Relaxed structures: GeH on HfSSe

In the stack, the two sheets are strained by up to about 3% to share a cell.

The stack (Ge14H14Hf9S9Se9), relaxed in r2SCAN+rVV10:
55
Lattice="10.827 0 0 -5.4135 9.3765 0 0 0 23.4961" pbc="T T F"
S -0.001 2.083 6.965
S 3.607 2.083 6.964
S 7.218 2.083 6.964
S -1.803 5.21 6.966
S 1.802 5.211 6.965
S 5.414 5.21 6.964
S -3.61 8.335 6.965
S -0.001 8.333 6.966
S 3.609 8.336 6.965
Hf -0.001 0 8.391
Hf 3.607 -0.001 8.388
Hf 7.217 0.001 8.389
Hf -1.804 3.125 8.389
Hf 1.803 3.126 8.388
Hf 5.413 3.125 8.385
Hf -3.609 6.251 8.387
Hf 0 6.252 8.39
Hf 3.608 6.253 8.387
Se 1.802 1.045 10.029
Se 5.408 1.042 10.022
Se 9.021 1.041 10.032
Se 0 4.169 10.031
Se 3.61 4.171 10.013
Se 7.217 4.163 10.019
Se -1.805 7.292 10.032
Se 1.806 7.295 10.031
Se 5.417 7.292 10.026
H 6.501 1.064 12.693
H -0.463 2.402 12.688
H 3.401 3.739 12.698
H 7.27 5.087 12.694
H 0.308 6.42 12.689
H 4.172 7.762 12.69
H -2.783 9.098 12.689
Ge 6.5 1.062 14.233
Ge -0.462 2.401 14.23
Ge 3.404 3.739 14.238
Ge 7.271 5.083 14.235
Ge 0.31 6.42 14.23
Ge 4.176 7.76 14.232
Ge -2.782 9.098 14.231
Ge 0.313 0.17 14.943
Ge 4.18 1.509 14.945
Ge 8.047 2.849 14.944
Ge 1.086 4.188 14.945
Ge 4.953 5.528 14.945
Ge -2.007 6.867 14.945
Ge 1.859 8.206 14.945
H 0.31 0.17 16.485
H 4.177 1.509 16.486
H 8.044 2.85 16.485
H 1.082 4.189 16.486
H 4.949 5.529 16.486
H -2.01 6.868 16.486
H 1.856 8.207 16.486
